Relaxed crystal structures

Sr3Al2P4 (C2/c), relaxed in HSE06:
{"group": "C2/c", "cell": {"a": 13.175, "b": 10.173, "c": 6.675, "beta": 91.15}, "sites": [["Sr", "4e", 0, 0.0982, 0.25], ["Sr", "8f", 0.1228, 0.3693, 0.5428], ["Al", "8f", 0.205, 0.1229, 0.9198], ["P", "8f", 0.1187, 0.3224, 0.0237], ["P", "8f", 0.1607, 0.0791, 0.5788]]}

SrAl2C2 (P-3m1), relaxed in HSE06:
{"group": "P-3m1", "cell": {"a": 3.513, "c": 6.557}, "sites": [["Sr", "1a", 0, 0, 0], ["Al", "2d", "1/3", "2/3", 0.6271], ["C", "2d", "1/3", "2/3", 0.3006]]}

Sr2PN3 (Cmce), relaxed in HSE06:
{"group": "Cmce", "cell": {"a": 5.341, "b": 10.848, "c": 11.9}, "sites": [["Sr", "8f", 0, 0.14, 0.4247], ["Sr", "8f", 0, 0.4432, 0.3575], ["P", "8f", 0, 0.7578, 0.3313], ["N", "8e", 0.25, 0.7209, 0.25], ["N", "8f", 0, 0.9052, 0.3592], ["N", "8f", 0, 0.6652, 0.4382]]}

Sr24P13N35 (Cm), relaxed in HSE06:
{"group": "Cm", "cell": {"a": 10.952, "b": 16.077, "c": 11.983, "beta": 89.99}, "sites": [["Sr", "2a", 0.14, 0, 0.4247], ["Sr", "2a", 0.8714, 0, 0.5874], ["Sr", "2a", 0.6465, 0, 0.0773], ["Sr", "2a", 0.3657, 0, 0.9265], ["Sr", "4b", 0.1415, 0.3262, 0.4238], ["Sr", "4b", 0.8653, 0.3336, 0.575], ["Sr", "4b", 0.6472, 0.3329, 0.0748], ["Sr", "4b", 0.3675, 0.3328, 0.9232], ["Sr", "2a", 0.4212, 0, 0.3604], ["Sr", "2a", 0.5429, 0, 0.6634], ["Sr", "2a", 0.9517, 0, 0.1368], ["Sr", "2a", 0.0652, 0, 0.8601], ["Sr", "4b", 0.4436, 0.3345, 0.3582], ["Sr", "4b", 0.5621, 0.3323, 0.6447], ["Sr", "4b", 0.9501, 0.334, 0.1429], ["Sr", "4b", 0.0659, 0.332, 0.8608], ["P", "2a", 0.7757, 0, 0.3212], ["P", "2a", 0.2449, 0, 0.6702], ["P", "2a", 0.2633, 0, 0.1666], ["P", "2a", 0.7472, 0, 0.8339], ["P", "4b", 0.7625, 0.3332, 0.3292], ["P", "4b", 0.2459, 0.3329, 0.6701], ["P", "4b", 0.2677, 0.3319, 0.1659], ["P", "4b", 0.7495, 0.3335, 0.8314], ["P", "2a", 0.6543, 0, 0.4566], ["N", "2a", 0.9183, 0, 0.3566], ["N", "2a", 0.0987, 0, 0.6451], ["N", "2a", 0.4093, 0, 0.1391], ["N", "2a", 0.602, 0, 0.867], ["N", "4b", 0.9078, 0.3317, 0.3586], ["N", "4b", 0.0996, 0.33, 0.6445], ["N", "4b", 0.4135, 0.3303, 0.1379], ["N", "4b", 0.6032, 0.3342, 0.8598], ["N", "2a", 0.3328, 0, 0.5623], ["N", "2a", 0.171, 0, 0.0611], ["N", "2a", 0.8426, 0, 0.9379], ["N", "4b", 0.669, 0.3346, 0.4345], ["N", "4b", 0.3398, 0.333, 0.5651], ["N", "4b", 0.1735, 0.3335, 0.0617], ["N", "4b", 0.8419, 0.3337, 0.9373], ["N", "4b", 0.7381, 0.0837, 0.2464], ["N", "4b", 0.7274, 0.2498, 0.248], ["N", "4b", 0.7277, 0.417, 0.2485], ["N", "4b", 0.2859, 0.0828, 0.7503], ["N", "4b", 0.2854, 0.2495, 0.7508], ["N", "4b", 0.2805, 0.4159, 0.7535]]}

Be3Al2P4 (I-42m), relaxed in r2SCAN:
{"group": "I-42m", "cell": {"a": 5.232, "c": 10.738}, "sites": [["Be", "2a", 0, 0, 0], ["Be", "4c", 0, 0.5, 0], ["Al", "4e", 0, 0, 0.2538], ["P", "8i", 0.2471, 0.2471, 0.1139]]}

Sr3AlN3 (P63/m), relaxed in HSE06:
{"group": "P6_3/m", "cell": {"a": 7.591, "c": 5.36}, "sites": [["Sr", "6h", 0.3587, 0.2872, 0.25], ["Al", "2c", "1/3", "2/3", 0.25], ["N", "6h", 0.1061, 0.4111, 0.25]]}

Sr3P2N3 (Cmce), relaxed in r2SCAN:
{"group": "Cmce", "cell": {"a": 5.433, "b": 11.001, "c": 20.01}, "sites": [["Sr", "8f", 0, 0.9539, 0.3554], ["Sr", "8f", 0, 0.2723, 0.3156], ["Sr", "8f", 0, 0.6483, 0.4472], ["P", "8f", 0, 0.5849, 0.2974], ["P", "8f", 0, 0.101, 0.4953], ["N", "8e", 0.25, 0.5512, 0.25], ["N", "8f", 0, 0.7308, 0.3169], ["N", "8f", 0, 0.4894, 0.3579]]}

Sr7P2N8 (Cmce), relaxed in r2SCAN:
{"group": "Cmce", "cell": {"a": 5.328, "b": 11.139, "c": 19.853}, "sites": [["Sr", "8f", 0, 0.5931, 0.354], ["Sr", "8f", 0, 0.8977, 0.317], ["Sr", "8f", 0, 0.2887, 0.4416], ["Sr", "4b", 0, 0, 0.5], ["P", "8f", 0, 0.2063, 0.298], ["N", "8e", 0.25, 0.1636, 0.25], ["N", "8f", 0, 0.3496, 0.3135], ["N", "8f", 0, 0.1147, 0.363], ["N", "8f", 0, 0.8046, 0.4375]]}

Sr9P5N12 (C2/m), relaxed in HSE06:
{"group": "C2/m", "cell": {"a": 10.899, "b": 5.358, "c": 28.128, "beta": 97.08}, "sites": [["Sr", "4i", 0.1987, 0, 0.1806], ["Sr", "4i", 0.4928, 0, 0.1521], ["Sr", "4i", 0.6503, 0, 0.0322], ["Sr", "4i", 0.9622, 0, 0.0604], ["Sr", "4i", 0.9407, 0, 0.2444], ["Sr", "4i", 0.6463, 0, 0.2737], ["Sr", "4i", 0.5093, 0, 0.3954], ["Sr", "4i", 0.1825, 0, 0.3663], ["Sr", "4i", 0.8385, 0, 0.4605], ["P", "4i", 0.8036, 0, 0.141], ["P", "4i", 0.2811, 0, 0.0718], ["P", "4i", 0.336, 0, 0.284], ["P", "4i", 0.8638, 0, 0.3525], ["P", "4i", 0.3977, 0, 0.4975], ["N", "4i", 0.9542, 0, 0.1525], ["N", "4i", 0.7259, 0, 0.1867], ["N", "4i", 0.4239, 0, 0.0598], ["N", "4i", 0.1739, 0, 0.0264], ["N", "4i", 0.1848, 0, 0.2734], ["N", "4i", 0.4124, 0, 0.238], ["N", "4i", 0.7234, 0, 0.3679], ["N", "4i", 0.9743, 0, 0.3955], ["N", "8j", 0.7555, 0.2499, 0.1064], ["N", "8j", 0.385, 0.2475, 0.3183]]}

Sr2PN3 (Cm), relaxed in HSE06:
{"group": "Cm", "cell": {"a": 10.914, "b": 5.324, "c": 18.137, "beta": 87.88}, "sites": [["Sr", "2a", 0.1071, 0, 0.2739], ["Sr", "2a", 0.4094, 0, 0.2318], ["Sr", "2a", 0.6159, 0, 0.0443], ["Sr", "2a", 0.926, 0, 0.0942], ["Sr", "2a", 0.8208, 0, 0.3731], ["Sr", "2a", 0.5145, 0, 0.4179], ["Sr", "2a", 0.3082, 0, 0.6001], ["Sr", "2a", 1.0093, 0, 0.5605], ["Sr", "2a", 0.0356, 0, 0.9089], ["Sr", "2a", 0.3284, 0, 0.9231], ["Sr", "2a", 0.5768, 0, 0.7026], ["Sr", "2a", 0.872, 0, 0.7452], ["P", "2a", 0.7277, 0, 0.2115], ["P", "2a", 0.2371, 0, 0.1036], ["P", "2a", 0.1984, 0, 0.4333], ["P", "2a", 0.6932, 0, 0.5403], ["P", "2a", 0.6761, 0, 0.8679], ["P", "2a", 0.2035, 0, 0.7593], ["N", "2a", 0.8737, 0, 0.2302], ["N", "2a", 0.6307, 0, 0.2811], ["N", "2a", 0.3838, 0, 0.0846], ["N", "2a", 0.148, 0, 0.0342], ["N", "2a", 0.0529, 0, 0.4148], ["N", "2a", 0.2949, 0, 0.3626], ["N", "2a", 0.5459, 0, 0.5585], ["N", "2a", 0.7823, 0, 0.6095], ["N", "2a", 0.8076, 0, 0.9083], ["N", "2a", 0.5527, 0, 0.9184], ["N", "2a", 0.3487, 0, 0.7374], ["N", "2a", 0.1086, 0, 0.6917], ["N", "4b", 0.6965, 0.251, 0.1579], ["N", "4b", 0.2323, 0.2505, 0.4858], ["N", "4b", 0.668, 0.2515, 0.8126]]}

Sr9P5N12 (P-1), relaxed in HSE06:
{"group": "P-1", "cell": {"a": 6.073, "b": 5.357, "c": 28.199, "alpha": 89.05, "beta": 95.88, "gamma": 63.51}, "sites": [["Sr", "2i", 0.3973, 0.7851, 0.1803], ["Sr", "2i", 0.9861, 0.493, 0.1518], ["Sr", "2i", 0.3007, 0.3467, 0.0321], ["Sr", "2i", 0.9249, 0.0321, 0.0603], ["Sr", "2i", 0.8813, 1.0367, 0.2439], ["Sr", "2i", 0.292, 0.329, 0.2733], ["Sr", "2i", 0.0206, 0.4528, 0.3952], ["Sr", "2i", 0.3672, 0.7776, 0.3656], ["Sr", "2i", 0.6875, 0.1021, 0.4603], ["P", "2i", 0.607, 0.1834, 0.1408], ["P", "2i", 0.562, 0.7123, 0.0717], ["P", "2i", 0.6719, 0.638, 0.2834], ["P", "2i", 0.7284, 0.1021, 0.3518], ["P", "2i", 0.8032, 0.5361, 0.4975], ["N", "2i", 0.9088, 0.0307, 0.1523], ["N", "2i", 0.4515, 0.258, 0.1864], ["N", "2i", 0.8483, 0.5694, 0.0597], ["N", "2i", 0.3474, 0.8246, 0.0264], ["N", "2i", 0.3689, 0.7943, 0.2728], ["N", "2i", 0.8253, 0.5644, 0.2376], ["N", "2i", 0.4479, 0.2371, 0.3677], ["N", "2i", 0.951, 0.9904, 0.3944], ["N", "2i", 0.5105, 0.4845, 0.1061], ["N", "2i", 0.5106, 0.9847, 0.1064], ["N", "2i", 0.7743, 0.8288, 0.318], ["N", "2i", 0.7653, 0.3388, 0.3175]]}

Sr9P5N12 (C2/m), relaxed in HSE06:
{"group": "C2/m", "cell": {"a": 10.822, "b": 5.345, "c": 28.733, "beta": 87.77}, "sites": [["Sr", "4i", 0.1223, 0, 0.1762], ["Sr", "4i", 0.4286, 0, 0.148], ["Sr", "4i", 0.6368, 0, 0.0312], ["Sr", "4i", 0.9373, 0, 0.0591], ["Sr", "4i", 0.8372, 0, 0.2386], ["Sr", "4i", 0.5289, 0, 0.2659], ["Sr", "4i", 0.3441, 0, 0.3811], ["Sr", "4i", 0.0263, 0, 0.3598], ["Sr", "4i", 0.6843, 0, 0.4591], ["P", "4i", 0.744, 0, 0.1374], ["P", "4i", 0.2507, 0, 0.07], ["P", "4i", 0.2146, 0, 0.2771], ["P", "4i", 0.7096, 0, 0.3434], ["P", "4i", 0.0721, 0, 0.4696], ["N", "4i", 0.8904, 0, 0.1489], ["N", "4i", 0.6467, 0, 0.1818], ["N", "4i", 0.3994, 0, 0.0584], ["N", "4i", 0.1624, 0, 0.0257], ["N", "4i", 0.0681, 0, 0.2665], ["N", "4i", 0.311, 0, 0.2324], ["N", "4i", 0.5617, 0, 0.355], ["N", "4i", 0.8007, 0, 0.3863], ["N", "8j", 0.7102, 0.2499, 0.1037], ["N", "8j", 0.2516, 0.246, 0.3111]]}
